Relaxed structures from a DFT study of gaseous SnMe3(NSi2H6); name: (disilylamido)trimethyltin

They can include metastable forms and fragments. An ion may have rearranged or come apart. Learned potentials proposed many of the starting structures.

The neutral form of SnMe3(NSi2H6) (3 C, 15 H, 1 N, 2 Si and 1 Sn atoms, singlet), relaxed in ωB97X-D3(BJ):
22
pbc="F F F"
Sn -0.102 -0.828 0.125
C 1.05 -1.817 -1.362
H 0.968 -2.909 -1.261
H 2.109 -1.536 -1.268
H 0.697 -1.529 -2.363
C 0.591 -1.224 2.094
H 0.012 -0.636 2.821
H 0.485 -2.291 2.342
H 1.652 -0.949 2.185
C -2.187 -1.187 -0.092
H -2.759 -0.612 0.651
H -2.402 -2.256 0.055
H -2.528 -0.899 -1.097
Si -1.212 2.164 -0.556
N 0.139 1.181 -0.187
Si 1.715 1.835 -0.053
H -0.755 3.571 -0.734
H -2.24 2.14 0.524
H -1.898 1.731 -1.807
H 2.659 0.714 0.23
H 1.841 2.825 1.054
H 2.165 2.512 -1.301

The cation of SnMe3(NSi2H6) (3 C, 15 H, 1 N, 2 Si and 1 Sn atoms, charge +1, doublet), relaxed in ωB97X-D3(BJ):
22
pbc="F F F"
Sn 0.871 0.451 -0.328
C 1.498 -0.817 -1.894
H 2.379 -0.368 -2.377
H 0.712 -0.925 -2.654
H 1.781 -1.807 -1.511
C 0.06 2.319 -0.892
H 0.861 2.937 -1.325
H -0.354 2.845 -0.021
H -0.724 2.185 -1.651
C 1.981 0.378 1.468
H 1.52 1.008 2.241
H 2.997 0.752 1.273
H 2.057 -0.657 1.83
Si -1.607 -1.953 -0.494
N -0.964 -0.52 0.357
Si -1.815 0.147 1.779
H -0.498 -2.932 -0.502
H -1.916 -1.447 -1.851
H -2.801 -2.433 0.23
H -1.645 -0.898 2.815
H -3.227 0.312 1.369
H -1.163 1.422 2.139

The anion of SnMe3(NSi2H6) (3 C, 15 H, 1 N, 2 Si and 1 Sn atoms, charge -1, doublet), relaxed in ωB97X-D3(BJ):
22
pbc="F F F"
Sn -0.69 -0.581 0.062
C 0.551 -1.461 -1.486
H 0.692 -2.539 -1.296
H 1.535 -0.967 -1.502
H 0.087 -1.342 -2.479
C 0.458 -0.923 1.877
H 0.197 -0.194 2.66
H 0.249 -1.937 2.258
H 1.54 -0.84 1.683
C -2.144 -2.298 0.299
H -2.793 -2.137 1.175
H -1.556 -3.223 0.444
H -2.773 -2.402 -0.6
Si -0.84 2.585 -0.971
N 0.265 1.54 -0.266
Si 1.804 1.867 0.31
H -0.204 3.872 -1.428
H -1.976 3.019 -0.088
H -1.508 2.015 -2.186
H 2.779 0.762 0.028
H 1.907 2.081 1.795
H 2.421 3.103 -0.289
